Relaxed structures: amorphous SiO2/HfO2 with an oxide layer of 50% Cs and 50% Na

Each slab has the added oxide between SiO2 below and HfO2 above. Learned potentials melted, quenched and relaxed it. DFT then relaxed only its middle, for up to 12 steps.

A slab (Cs4Hf24Na4O100Si24), relaxed in r2SCAN:
156
Lattice="10.5 0 0 0 10.5 0 0 0 29" pbc="T T F"
O 5.078 5.465 5.121
O 4.267 8.167 5.067
O 4.216 2.88 5.195
O 3.462 0.288 5.31
O 9.48 2.924 5.507
O 1.594 2.156 5.589
O 6.843 3.628 5.559
Si 5.203 6.975 5.746
O 1.657 8.867 5.706
Si 5.261 3.991 5.821
O 6.788 7.422 5.849
Si 3.259 9.254 5.817
O 10.28 0.239 5.942
Si 3.172 1.799 5.866
O 8.656 5.58 6.03
Si 0.085 1.847 6.138
Si 8.335 3.964 6.134
O 9.494 8.159 6.078
Si 0.212 9.227 6.429
Si 8.275 7.118 6.51
O 4.516 6.729 7.186
O 4.916 3.97 7.433
O 3.715 9.208 7.388
O 3.427 1.845 7.477
O 0.013 2.103 7.74
O 8.313 3.641 7.715
O 0.502 9.185 8.048
O 8.092 7.309 8.13
Si 3.869 7.798 8.185
Si 4.4 2.756 8.406
Si 9.313 2.744 8.608
O 2.362 7.375 8.613
O 5.733 1.923 8.801
Si 1.008 8.084 9.114
O 10.164 3.922 9.399
O 10.391 6.953 9.392
O 8.579 1.671 9.549
O 4.734 8.105 9.497
Si 8.77 7.044 9.574
O 3.473 3.196 9.7
O 6.873 0.018 9.883
Si 6.901 1.757 10.1
O 7.134 3.441 10.409
O 8.184 5.797 10.354
O 8.476 8.404 10.399
O 1.283 9 10.416
Na 10.183 0.264 10.729
O 1.004 2.212 10.778
Si 2.492 2.942 10.945
Si 0.207 3.707 10.88
Si 4.577 8.868 10.902
Si 7.395 9.461 10.948
O 4.16 10.44 10.964
O 1.696 4.362 11.379
Si 7.891 4.513 11.367
O 6.063 8.667 11.545
O 6.609 1.513 11.816
O 9.477 4.019 11.847
O 3.387 8.12 11.759
Si 1.817 8.745 11.953
O 3.267 2.157 12.14
O 8.254 10.114 12.178
Si 3.462 0.548 12.309
O 2.01 10.321 12.444
Na 5.789 6.618 12.558
O 7.153 5.007 12.661
O 0.848 7.881 12.797
Si 7.589 0.917 13.005
Na 2.146 6.197 13.19
O 4.237 0.165 13.666
O 8.655 1.83 13.677
O 5.509 8.183 14.108
O 6.707 0.136 14.225
Cs 8.789 7.769 14.438
Si 5.375 9.789 14.463
O 3.019 7.497 14.777
Cs 0.129 3.501 14.853
Cs 6.841 3.762 15.283
Si 4.468 7.656 15.38
Cs 1.706 10.125 15.547
O 4.723 9.356 15.943
O 10.142 6.009 16.096
O 5.02 6.353 16.101
Na 1.778 6.719 16.419
O 0.762 8.262 17.749
O 0.588 0.842 17.942
O 5.825 0.898 17.908
O 0.593 4.09 17.884
O 8.578 4.202 17.938
O 5.828 4.25 17.943
O 3.383 7.815 17.885
O 8.627 0.819 18.028
O 3.343 0.877 17.961
O 3.351 4.312 17.955
Hf 9.802 5.942 17.985
O 5.877 7.894 18.029
O 8.706 7.857 18.019
Hf 4.711 6.08 18.231
Hf 4.72 9.611 18.289
Hf 4.646 2.58 18.425
Hf 9.915 2.523 18.475
Hf 9.913 9.602 18.455
O 0.883 6.142 19.319
Hf 1.974 4.358 19.431
Hf 2.005 7.885 19.406
Hf 1.998 0.831 19.499
Hf 7.212 0.838 19.491
Hf 7.236 4.34 19.499
Hf 7.284 7.807 19.49
O 6.097 6.06 19.703
O 6.079 2.572 19.825
O 6.105 9.633 19.754
O 0.854 2.555 19.862
O 8.592 6.023 19.901
O 3.357 6.099 19.895
O 0.831 9.615 19.882
O 3.387 9.583 19.879
O 3.359 2.583 19.96
O 8.598 2.583 19.991
O 8.595 9.573 19.992
O 2.206 0.832 21.619
O 7.456 0.829 21.62
O 2.206 4.33 21.621
O 7.453 4.332 21.621
O 2.206 7.831 21.619
O 7.456 7.827 21.619
O 4.734 0.832 21.82
O 9.986 0.828 21.819
O 4.734 4.334 21.82
O 9.984 4.326 21.82
O 4.735 7.832 21.818
O 9.984 7.829 21.817
Hf 3.623 2.582 22.104
Hf 8.873 2.577 22.105
Hf 3.622 6.083 22.105
Hf 8.873 6.078 22.104
Hf 3.623 9.581 22.104
Hf 8.874 9.58 22.104
Hf 0.962 0.827 23.207
Hf 6.209 0.83 23.207
Hf 0.96 4.326 23.207
Hf 6.208 4.331 23.208
Hf 0.959 7.827 23.206
Hf 6.211 7.83 23.206
O 2.257 2.579 23.577
O 5.063 2.583 23.632
O 7.504 2.579 23.576
O 10.316 2.577 23.632
O 2.257 6.081 23.578
O 5.066 6.084 23.631
O 7.508 6.082 23.579
O 10.317 6.078 23.629
O 2.257 9.579 23.577
O 5.065 9.58 23.631
O 7.506 9.582 23.576
O 10.316 9.578 23.631

A slab (Cs4Hf24Na4O100Si24), relaxed in r2SCAN:
156
Lattice="10.5 0 0 0 10.5 0 0 0 29" pbc="T T F"
O 6.141 0.869 5.05
O 5.346 5.989 5.228
O 4.824 8.987 5.17
O 8.602 1.873 5.336
O 6.362 3.542 5.276
O 3.577 0.885 5.67
Si 7.016 2.098 5.676
Si 4.957 0.007 5.778
O 0.947 1.643 5.81
O 10.083 3.88 5.799
Si 5.143 7.518 5.838
O 1.465 5.712 5.904
O 9.335 6.486 5.86
Si 9.977 2.309 6.145
Si 5.979 4.816 6.206
O 6.708 7.78 6.318
Si 10.425 5.354 6.356
Si 2.174 0.802 6.49
O 1.809 9.721 6.462
Si 7.979 6.825 6.736
O 3.753 7.246 6.701
O 7.331 5.355 6.925
Si 2.366 6.455 7.055
O 6.782 2.084 7.289
O 5.356 10.391 7.375
O 5.014 4.557 7.486
O 1.222 7.476 7.6
O 9.706 1.882 7.692
Si 1.21 9.049 7.81
O 10.347 5.186 7.971
Si 6.513 0.741 8.146
O 2.41 1.189 8.086
O 8.545 7.534 8.056
O 10.334 9.829 8.085
O 2.702 5.34 8.182
O 7.905 10.429 8.165
Si 9.359 0.531 8.526
Si 4.13 4.897 8.803
O 2.24 9.291 9.039
Si 2.546 0.31 9.47
Si 0.158 5.309 9.551
O 4.512 6.229 9.641
Si 8.363 7.073 9.636
O 6.241 1.203 9.671
O 4.071 3.6 9.735
O 9.139 5.694 10.027
O 9.421 1.026 10.079
O 0.672 3.856 10.113
O 6.909 6.582 10.154
O 3.926 0.383 10.253
O 1.031 6.434 10.333
O 8.928 8.377 10.407
O 1.458 0.742 10.563
Si 5.289 0.861 10.938
Si 5.482 6.415 10.918
Si 0.031 0.884 11.265
Si 4.224 3.625 11.349
Si 1.088 3.645 11.69
O 5.172 4.942 11.717
O 5.058 2.281 11.758
O 2.713 3.519 11.942
Cs 8.023 3.696 11.945
O 5.43 7.651 11.912
O 5.923 10.269 11.904
Si 1.044 6.545 12.021
Si 9.246 8.659 11.986
O 0.247 2.279 12.132
O 10.019 10.119 12.145
O 0.538 4.96 12.446
O 10.234 7.483 12.497
O 2.414 6.95 12.611
O 7.815 8.642 12.73
Si 6.166 8.874 12.785
O 5.608 8.88 14.234
Cs 4.111 6.065 14.743
Cs 2.765 2.465 15.29
Na 0.037 9.681 15.308
Cs 7.661 2.369 15.411
Na 0.023 6.051 15.363
Na 3.735 9.276 15.427
O 8.673 5.094 15.822
Na 7.233 8.338 15.82
O 1.814 5.069 15.909
O 8.565 10.213 15.914
O 1.944 10.389 15.885
O 0.037 9.061 17.589
O 0.012 1.158 17.721
O 3.712 3.97 17.696
O 6.827 3.975 17.703
Hf 8.536 5.283 17.728
O 3.659 6.5 17.735
O 6.866 6.545 17.692
O 3.701 9.205 17.698
O 3.621 1.224 17.787
O 6.934 1.228 17.807
Hf 1.971 5.274 17.816
O 0.005 6.204 17.775
O 6.864 9.222 17.789
Hf 1.778 10.35 17.842
Hf 8.775 10.324 17.848
Hf 5.269 5.14 18.291
Hf 5.275 10.399 18.315
O 1.566 3.61 18.929
O 8.991 3.611 18.859
Hf 0.023 7.724 19.204
Hf 0.014 2.347 19.32
Hf 3.485 2.569 19.252
Hf 7.067 2.58 19.261
Hf 7.035 7.838 19.323
Hf 3.511 7.851 19.299
O 1.773 8.914 19.376
O 8.796 8.907 19.393
O 1.808 1.185 19.723
O 8.733 1.202 19.744
O 5.27 3.703 19.685
O 1.834 6.423 19.696
O 8.678 6.412 19.684
O 5.252 8.984 19.732
O 5.268 1.238 19.803
O 5.278 6.462 19.802
O 0.017 2.348 21.417
O 7.019 2.347 21.414
O 3.511 2.35 21.415
O 0.016 7.597 21.412
O 3.511 7.599 21.412
O 7.019 7.597 21.409
O 0.021 5.069 21.608
O 3.518 5.073 21.607
O 7.021 5.071 21.601
O 0.02 10.321 21.606
O 3.519 10.325 21.606
O 7.02 10.322 21.608
Hf 1.769 0.942 21.899
Hf 5.27 0.939 21.898
Hf 8.771 0.939 21.899
Hf 1.769 6.19 21.898
Hf 5.271 6.189 21.893
Hf 8.771 6.188 21.895
Hf 0.02 3.604 23.001
Hf 3.519 3.607 22.998
Hf 7.021 3.605 22.994
Hf 0.019 8.852 22.997
Hf 3.518 8.856 22.996
Hf 7.02 8.852 22.995
O 1.768 2.314 23.371
O 5.268 2.315 23.366
O 8.77 2.312 23.369
O 1.772 4.756 23.428
O 5.272 4.755 23.422
O 8.768 4.754 23.424
O 1.767 7.564 23.367
O 5.269 7.563 23.361
O 8.769 7.561 23.364
O 1.77 10.005 23.425
O 5.269 10.003 23.424
O 8.77 10.002 23.426

A slab (Cs4Hf24Na4O100Si24), relaxed in r2SCAN:
156
Lattice="10.5 0 0 0 10.5 0 0 0 29" pbc="T T F"
O 1.266 4.502 5.167
O 9.204 5.132 5.344
O 0.423 7.21 5.276
O 2.024 1.841 5.493
O 6.231 4.824 5.532
O 7.524 7.031 5.601
O 1.295 9.807 5.561
Si 0.225 5.643 5.732
O 9.134 9.117 5.715
O 6.347 9.361 5.682
O 3.734 3.728 5.876
Si 7.704 5.474 5.939
Si 2.143 3.384 5.996
Si 0.193 8.676 6.001
O 3.873 10.435 6.084
Si 2.305 0.413 6.226
Si 7.675 8.526 6.162
Si 4.957 4.532 6.561
Si 5.14 9.681 6.758
O 4.251 5.845 7.199
O 0.579 5.734 7.326
O 1.551 3.405 7.538
O 7.866 5.01 7.487
O 4.654 8.32 7.497
O 0.396 8.59 7.592
O 2.048 0.667 7.81
O 5.615 3.677 7.778
O 7.579 8.41 7.788
O 5.914 10.472 7.959
O 7.849 2.363 8.227
Si 7.139 3.821 8.307
Si 4.088 7.032 8.287
Si 1.022 4.642 8.45
O 2.556 7.418 8.637
Si 7.001 9.549 8.782
Si 1.189 8.236 8.94
O 8.264 10.475 9.188
Si 2.269 0.466 9.399
O 10.238 4.664 9.461
O 2.258 4.865 9.493
Si 7.763 1.467 9.609
O 4.885 6.774 9.686
O 3.824 0.309 9.792
O 7.182 4.282 9.845
O 1.562 9.54 9.811
O 0.209 7.329 9.853
O 6.237 1.441 10.148
O 6.111 9.323 10.129
O 1.483 1.618 10.2
Si 10.287 5.928 10.519
Si 5.24 0.224 10.655
O 8.695 1.843 10.857
Si 2.323 4.817 11.135
O 8.779 6.14 11.059
Si 7.581 5.034 11.191
Si 4.883 6.535 11.32
O 0.925 5.556 11.629
O 3.612 5.603 11.612
O 6.285 5.791 11.741
Si 1.509 2.048 11.799
O 2.495 3.368 11.792
Na 2.948 9.503 12.095
O 4.987 0.188 12.183
Si 9.02 2.583 12.249
O 0.1 2.82 12.191
O 8.166 3.981 12.268
O 4.758 7.765 12.326
Cs 7.795 9.068 12.485
O 1.899 0.901 12.777
O 8.619 1.847 13.601
Si 4.413 7.8 14.05
O 3.109 8.695 14.128
Na 3.785 0.68 14.175
O 5.701 8.722 14.578
O 4.482 6.349 14.711
Cs 7.211 5.006 14.934
Cs 1.306 3.84 14.967
O 8.114 10.317 15.046
Si 8.649 1.339 15.184
Cs 0.684 9.139 15.217
O 10.173 1.473 15.756
O 3.456 2.223 16.002
Na 4.236 4.448 15.999
O 7.627 2.209 16.072
Hf 6.729 9.304 16.104
O 7.896 7.792 16.442
O 5.966 0.125 17.489
O 2.478 5.409 17.502
O 5.435 8.143 17.548
O 2.197 8.098 17.608
O 8.853 0.164 17.729
O 1.906 0.286 17.663
O 5.487 5.531 17.707
O 8.677 5.56 17.657
Hf 0.123 1.377 17.79
Na 0.298 6.722 17.77
Hf 3.434 1.815 17.865
O 5.431 2.672 17.868
Hf 7.102 6.795 18.017
Hf 3.756 6.97 18.033
Hf 7.258 1.754 18.083
O 1.524 2.837 18.091
O 9.258 2.748 18.297
Hf 2.068 4.46 19.204
O 0.122 8.449 19.187
Hf 1.981 9.396 19.152
Hf 5.474 9.583 19.239
Hf 5.418 4.178 19.282
Hf 8.859 4.437 19.279
O 7.342 8.387 19.266
Hf 9.018 9.548 19.372
O 3.845 0.391 19.517
O 3.632 3.19 19.453
O 7.184 3.208 19.535
O 3.796 8.363 19.548
O 0.171 0.493 19.706
O 0.227 5.29 19.656
O 3.732 5.729 19.733
O 7.158 0.447 19.77
O 7.176 5.698 19.777
O 1.97 4.521 21.388
O 5.473 4.513 21.391
O 8.97 4.516 21.388
O 1.965 9.767 21.388
O 5.471 9.764 21.393
O 8.961 9.767 21.391
O 1.97 1.791 21.59
O 5.47 1.788 21.596
O 8.968 1.792 21.592
O 1.968 7.043 21.574
O 5.467 7.037 21.581
O 8.965 7.041 21.578
Hf 0.217 0.677 21.877
Hf 3.718 0.677 21.884
Hf 7.219 0.674 21.885
Hf 0.216 5.926 21.866
Hf 3.716 5.924 21.872
Hf 7.217 5.922 21.872
Hf 1.97 3.263 22.974
Hf 5.472 3.259 22.978
Hf 8.972 3.262 22.976
Hf 1.966 8.507 22.967
Hf 5.468 8.505 22.972
Hf 8.966 8.506 22.97
O 7.222 4.55 23.346
O 0.219 4.552 23.339
O 3.717 4.55 23.343
O 0.213 9.796 23.342
O 3.713 9.795 23.346
O 0.221 2.111 23.405
O 3.719 2.111 23.41
O 7.221 2.109 23.413
O 0.218 7.356 23.394
O 3.714 7.355 23.398
O 7.217 7.353 23.398
O 7.215 9.794 23.351

A slab (Cs4Hf24Na4O100Si24), relaxed in r2SCAN:
156
Lattice="10.5 0 0 0 10.5 0 0 0 29" pbc="T T F"
O 4.432 2.27 5.005
O 1.666 3.479 5.122
O 6.175 0.134 5.29
O 9.395 3.806 5.349
O 7.003 2.709 5.423
Si 5.783 1.675 5.732
Si 3.135 2.977 5.738
O 8.606 9.774 5.674
O 6.801 7.912 5.947
O 7.207 5.324 5.965
O 0.163 8.031 5.997
Si 0.353 3.848 6.073
Si 7.929 3.869 6.076
Si 7.053 9.508 6.117
O 0.58 0.2 6.23
O 3.737 4.37 6.303
O 2.503 6.864 6.45
Si 10.016 9.482 6.413
O 2.725 1.775 6.743
O 0.433 5.36 6.69
Si 6.63 6.561 6.852
Si 0.928 6.899 6.903
Si 3.577 5.791 7.049
O 5.041 6.431 7.141
Si 1.262 1.297 7.233
O 0.365 2.667 7.22
O 5.627 1.62 7.366
O 8.175 3.65 7.662
O 6.676 9.743 7.689
O 9.646 9.429 7.981
O 7.392 6.573 8.296
Si 6.426 0.661 8.424
O 2.892 5.455 8.48
O 0.65 7.372 8.458
O 1.536 0.612 8.662
O 7.923 1.244 8.687
Si 8.177 2.805 9.024
Si 10.197 8.494 9.187
O 5.513 0.577 9.725
Si 8.226 6.386 9.684
O 9.638 2.857 9.759
O 9.562 5.379 9.805
O 6.966 3.423 9.905
O 8.935 7.818 9.972
Si 3.097 5.244 10.053
Si 1.626 0.044 10.164
O 0.518 9.379 10.251
O 1.712 3.937 10.384
O 4.593 4.727 10.385
O 3.149 10.138 10.446
Si 10.327 4.119 10.475
O 7.089 5.883 10.727
Si 6.199 4.473 10.907
Si 4.447 0.529 10.971
O 2.638 6.429 10.985
O 1.224 1.322 11.148
O 3.715 2.102 11.083
Si 2.222 2.56 11.43
O 10.142 3.979 12.054
O 5.081 0.079 12.31
O 6.213 3.989 12.391
Si 2.187 6.974 12.537
O 1.461 8.319 12.697
O 2.007 3.219 12.894
O 1.271 5.703 12.986
Si 0.721 4.259 13.339
Na 4.321 4.501 13.319
O 3.607 6.791 13.376
Cs 6.616 8.274 13.39
Na 8.12 3.726 13.605
Cs 0.517 0.042 14.055
Cs 5.583 1.613 14.561
O 10.488 3.872 14.665
Si 3.702 6.572 15.028
O 5.039 5.73 15.238
O 3.127 0.441 15.389
O 2.43 5.654 15.414
O 8.505 2.33 15.486
O 7.638 4.836 15.506
O 7.751 10.187 15.709
O 3.441 7.892 15.912
Si 8.427 1.007 16.38
O 6.65 7.709 16.357
Hf 9.19 4.14 16.519
O 10.342 5.738 16.605
Cs 2.937 3.143 16.699
Hf 1.418 6.788 16.731
Hf 6.479 5.796 16.792
Hf 3.116 9.772 16.801
O 1.15 8.799 16.895
O 9.92 0.736 16.994
Hf 6.782 9.301 17.437
O 7.325 1.263 17.622
O 4.944 9.967 17.626
O 8.112 5.357 17.975
O 5.304 4.825 18.081
O 2.052 0.387 18.234
O 9.289 3.159 18.422
O 2.118 6.201 18.389
Hf 0.188 9.888 18.352
O 8.589 9.834 18.469
O 6.812 8.095 19.114
O 1.491 3.32 19.192
Hf 8.434 1.448 19.302
O 10.198 8.328 19.533
O 3.974 2.598 19.622
Na 5.279 0.73 19.658
Hf 8.534 4.567 19.78
Hf 2.162 1.512 19.908
O 7.162 2.928 19.939
Hf 5.252 4.073 19.919
Hf 1.742 5.037 19.926
O 10.463 0.754 20.028
Hf 8.364 8.726 20.138
Na 4.876 7.726 20.289
O 10.319 5.396 20.428
O 7.343 0.122 20.457
O 3.677 5.386 20.489
O 6.903 5.476 20.487
O 3.395 0.199 20.572
O 1.754 4.112 22.1
O 5.253 4.115 22.098
O 8.762 4.114 22.1
O 1.755 9.363 22.099
O 5.256 9.366 22.099
O 8.763 9.362 22.1
O 1.754 1.391 22.295
O 5.251 1.393 22.292
O 8.752 1.391 22.297
O 1.751 6.641 22.299
O 5.251 6.642 22.295
O 8.748 6.64 22.298
Hf 0.003 0.278 22.583
Hf 3.502 0.279 22.582
Hf 7.001 0.281 22.584
Hf 0 5.528 22.585
Hf 3.5 5.53 22.584
Hf 6.999 5.529 22.585
Hf 1.754 2.864 23.684
Hf 5.252 2.865 23.683
Hf 8.755 2.864 23.684
Hf 1.752 8.115 23.685
Hf 5.252 8.115 23.684
Hf 8.752 8.114 23.684
O 0.003 1.718 24.107
O 3.504 1.718 24.109
O 7 1.719 24.108
O 0.004 4.159 24.059
O 3.502 4.16 24.057
O 7.003 4.158 24.054
O -0.001 6.968 24.109
O 3.502 6.97 24.11
O 6.998 6.968 24.112
O 0.004 9.408 24.057
O 3.501 9.41 24.055
O 7.004 9.409 24.054

A slab (Cs4Hf24Na4O100Si24), relaxed in r2SCAN:
156
Lattice="10.5 0 0 0 10.5 0 0 0 29" pbc="T T F"
O 7.487 4.775 5.046
O 4.785 4.361 5.155
O 6.222 2.207 5.318
O 2.153 3.563 5.515
O 9.976 4.324 5.479
O 9.567 6.902 5.511
Si 6.265 3.812 5.604
O 1.538 8.068 5.731
O 0.274 1.742 5.805
Si 8.825 5.439 5.808
O 9.984 9.557 5.9
O 6.051 10.086 5.878
O 8.296 1.01 5.971
Si 0.625 3.317 6.049
Si 3.409 4.463 6.038
O 2.889 5.972 6.059
O 4.306 8.141 6.135
Si 10.488 8.053 6.249
Si 6.728 1.001 6.302
Si 9.77 0.587 6.392
Si 2.859 7.511 6.499
Si 5.507 8.925 6.881
O 6.395 3.799 7.224
O 8.242 5.737 7.295
O 6.797 7.999 7.319
O 0.604 3.731 7.603
O 3.838 4.085 7.572
O 6.477 1.127 7.929
O 0.049 7.833 7.901
O 9.853 0.628 7.999
Si 7.15 6.618 8.112
O 2.609 7.785 8.083
Si 5.287 4.387 8.234
O 4.895 9.647 8.199
O 5.663 5.964 8.3
Si 1.245 8.152 8.923
Si 5.433 0.48 8.99
Si 0.449 3.368 9.172
O 1.345 9.746 9.213
Si 0.413 0.545 9.251
O 1.245 1.94 9.319
O 4.243 1.481 9.466
O 7.799 6.881 9.531
O 5.425 3.746 9.693
Na 4.281 7.593 9.659
O 9.429 3.025 9.823
O 0.944 4.681 9.897
O 1.256 7.279 10.241
O 6.294 0.078 10.287
Si 8.84 1.7 10.545
O 9.951 0.546 10.567
Si 4.494 2.713 10.567
Si 0.722 5.894 10.972
O 3.269 3.556 11.137
Si 8.295 7.018 11.137
O 9.657 6.027 11.276
O 5.069 8.078 11.583
O 8.525 8.464 11.614
Si 6.402 0.788 11.758
O 7.852 1.598 11.786
O 5.323 2.008 11.773
O 7.039 6.176 11.874
O 1.815 5.59 12.109
O 4.486 5.569 12.329
Si 5.622 6.719 12.398
Si 3.118 4.61 12.464
O 6.202 10.207 12.903
Si 5.05 8.997 13.026
O 3.699 9.54 13.524
O 2.945 3.831 13.786
O 5.706 7.627 13.79
Cs 2.221 1.175 14.807
O 8.808 3.455 15.149
Cs 5.623 3.288 15.425
Cs 2.037 7.917 15.46
Cs 8.81 8.162 15.471
Na 1.871 4.503 15.715
Na 9.126 1.475 15.77
Na 5.604 6.693 15.853
O 0.155 0 16.221
Si 8.918 4.602 16.226
O 10.332 5.445 16.24
O 7.535 5.51 16.282
O 3.733 5.623 16.258
O 2.104 1.483 17.943
O 8.934 4.129 17.885
O 8.816 1.448 17.985
O 5.458 1.512 18.008
O 1.881 6.769 18.022
O 5.543 6.794 18.025
O 1.93 4.24 18.056
O 5.489 4.274 18.117
O 8.784 9.448 18.096
O 2.109 9.488 18.079
O 5.456 9.533 18.08
Hf 0.27 0.232 18.169
Hf 3.709 5.563 18.229
O 8.973 6.69 18.2
Hf 0.252 5.599 18.403
Hf 7.172 5.618 18.434
Hf 3.742 0.31 18.532
Hf 7.176 0.299 18.553
Hf 1.966 2.889 19.544
O 0.216 1.778 19.636
Hf 8.963 2.843 19.553
Hf 5.442 2.929 19.6
Hf 1.961 8.136 19.599
Hf 5.452 8.135 19.594
Hf 8.977 8.136 19.631
O 3.713 7.04 19.741
O 3.719 1.751 19.91
O 7.194 1.764 19.924
O 0.246 7.012 19.908
O 7.185 7.046 19.912
O 0.138 4.277 20.004
O 3.701 4.263 20.012
O 7.278 4.285 20.016
O 0.213 9.532 19.959
O 3.736 9.55 20.1
O 7.172 9.554 20.111
O 1.958 3.139 21.724
O 5.461 3.136 21.722
O 8.956 3.138 21.721
O 1.963 8.389 21.728
O 5.456 8.387 21.721
O 8.958 8.386 21.724
O 1.958 0.416 21.92
O 5.456 0.415 21.921
O 8.958 0.413 21.918
O 1.959 5.667 21.918
O 5.459 5.664 21.916
O 8.959 5.666 21.919
Hf 0.208 4.554 22.206
Hf 3.708 4.552 22.204
Hf 7.208 4.552 22.205
Hf 0.208 9.803 22.209
Hf 3.707 9.801 22.21
Hf 7.206 9.802 22.206
Hf 1.958 1.889 23.308
Hf 5.458 1.889 23.309
Hf 8.957 1.89 23.306
Hf 1.96 7.138 23.31
Hf 5.459 7.139 23.306
Hf 8.959 7.139 23.309
O 0.207 0.744 23.733
O 3.706 0.743 23.735
O 7.208 0.744 23.731
O 0.205 3.186 23.68
O 3.709 3.184 23.68
O 7.208 3.186 23.682
O 0.209 5.993 23.733
O 3.71 5.991 23.731
O 7.209 5.993 23.73
O 0.207 8.435 23.684
O 3.711 8.434 23.686
O 7.205 8.435 23.681

A slab (Cs4Hf24Na4O100Si24), relaxed in r2SCAN:
156
Lattice="10.5 0 0 0 10.5 0 0 0 29" pbc="T T F"
O 8.751 1.072 5.029
O 0.899 1.515 5.145
O 9.747 3.645 5.236
O 7.981 8.925 5.306
O 6.188 0.344 5.506
O 9.071 6.394 5.512
O 3.649 1.097 5.56
Si 9.928 2.061 5.616
Si 7.746 10.481 5.746
O 7.373 4.471 5.885
Si 8.949 4.845 6.018
Si 2.13 1.106 6.144
Si 8.864 7.868 6.187
O 10.311 8.581 6.266
Si 5.07 1.144 6.359
O 5.533 2.681 6.525
O 1.906 10.106 6.72
Si 6.373 3.944 7.035
O 9.815 1.931 7.245
O 2.064 2.247 7.277
O 8.029 0.079 7.351
O 5.334 5.141 7.376
Si 0.784 9.171 7.404
O 9.45 4.824 7.574
O 8.181 7.773 7.672
O 4.922 0.519 7.859
O 1.421 7.861 8.089
Si 9.256 0.728 8.184
O 7.304 3.575 8.329
O 10.433 10.126 8.416
O 3.167 4.187 8.525
Si 4.35 5.271 8.645
Si 2.384 2.801 8.74
O 3.718 6.763 8.724
Si 8.511 4.548 8.866
Si 2.166 7.034 9.225
Si 8.018 7.441 9.236
O 7.728 5.872 9.329
Si 4.561 0.815 9.39
O 3.195 1.649 9.518
O 1.216 5.748 9.471
O 8.799 1.302 9.607
O 1.156 3.134 9.697
O 5.135 4.923 10.007
O 5.704 1.736 10.067
O 9.488 4.306 10.135
O 9.355 7.889 10.066
O 6.75 8.02 10.103
Si 0.605 4.504 10.325
O 4.389 9.962 10.272
O 2.278 7.888 10.579
Si 8.953 1.19 11.255
O 8.803 10.078 11.513
Si 5.969 1.933 11.648
Si 5.083 4.908 11.607
Si 9.323 8.586 11.551
Si 6.588 7.658 11.691
O 7.522 1.728 11.931
O 10.145 1.892 11.948
O 0.991 4.844 11.856
Si 4.437 9.861 11.893
O 5.645 3.464 12.129
O 6.039 6.163 12.081
Si 1.904 8.227 12.103
O 3.602 5.053 12.184
O 0.304 8.554 12.223
O 8.099 7.771 12.347
O 5.517 8.706 12.337
O 4.994 0.823 12.423
O 2.96 9.451 12.494
Si 2.156 5.317 12.947
O 2.153 6.968 13.068
Cs 8.846 4.27 13.235
O 1.981 4.615 14.325
Cs 1.019 1.637 14.578
Na 5.907 7.06 15.01
Cs 4.65 3.646 15.335
O 7.138 5.298 15.264
Cs 8.633 9.648 16.075
Na 1.063 4.809 16.432
O 2.986 1.611 16.545
O 9.571 3.605 16.479
O 9.645 6.762 16.604
Hf 8.334 5.232 16.71
O 6.121 8.38 16.7
Na 4.309 10.021 16.744
O 0.26 0.822 17.973
Hf 9.671 2.566 18.242
O 4.534 3.444 18.247
O 7.61 3.867 18.16
O 4.625 6.066 18.22
O 7.892 1.249 18.33
O 1.142 3.226 18.325
O 4.821 0.942 18.392
Hf 2.911 2.15 18.375
O 0.929 5.858 18.41
O 7.834 6.465 18.383
Na 2.691 7.2 18.455
Hf 5.88 7.589 18.467
Hf 10.021 7.284 18.569
O 1.067 8.588 18.668
O 4.145 8.731 18.732
Hf 6.209 2.454 18.839
O 9.225 9.123 19.23
Hf 0.659 10.275 19.57
O 9.611 3.838 19.822
O 6.415 9.132 19.771
O 2.594 0.62 19.905
Hf 4.401 4.939 19.89
Hf 4.606 10.18 19.899
Hf 7.956 10.439 19.934
Hf 1.134 4.657 19.954
Hf 7.85 5.083 19.954
O 2.845 3.565 20.123
O 6.196 3.792 20.292
O 9.675 1.033 20.398
O 6.216 1.116 20.439
O 2.715 6.109 20.423
O 6.143 6.337 20.386
O 9.602 6.366 20.367
O 0.932 5.116 22.038
O 4.424 5.109 22.035
O 7.926 5.11 22.033
O 0.925 10.366 22.032
O 4.426 10.361 22.03
O 7.93 10.36 22.031
O 0.927 2.394 22.224
O 4.427 2.387 22.227
O 7.929 2.386 22.226
O 0.929 7.642 22.226
O 4.427 7.636 22.229
O 7.929 7.636 22.227
Hf 2.675 1.275 22.513
Hf 6.177 1.273 22.514
Hf 9.679 1.274 22.516
Hf 2.677 6.523 22.521
Hf 6.177 6.523 22.518
Hf 9.679 6.525 22.517
Hf 0.928 3.86 23.618
Hf 4.427 3.858 23.618
Hf 7.928 3.858 23.616
Hf 0.928 9.112 23.616
Hf 4.428 9.11 23.615
Hf 7.929 9.109 23.616
O 2.676 2.71 24.042
O 6.178 2.71 24.041
O 9.68 2.711 24.044
O 2.678 5.153 23.997
O 6.176 5.151 23.991
O 9.675 5.152 23.988
O 2.678 7.963 24.045
O 6.178 7.961 24.041
O 9.679 7.961 24.044
O 2.676 10.404 23.985
O 6.177 10.402 23.987
O 9.676 10.402 23.991
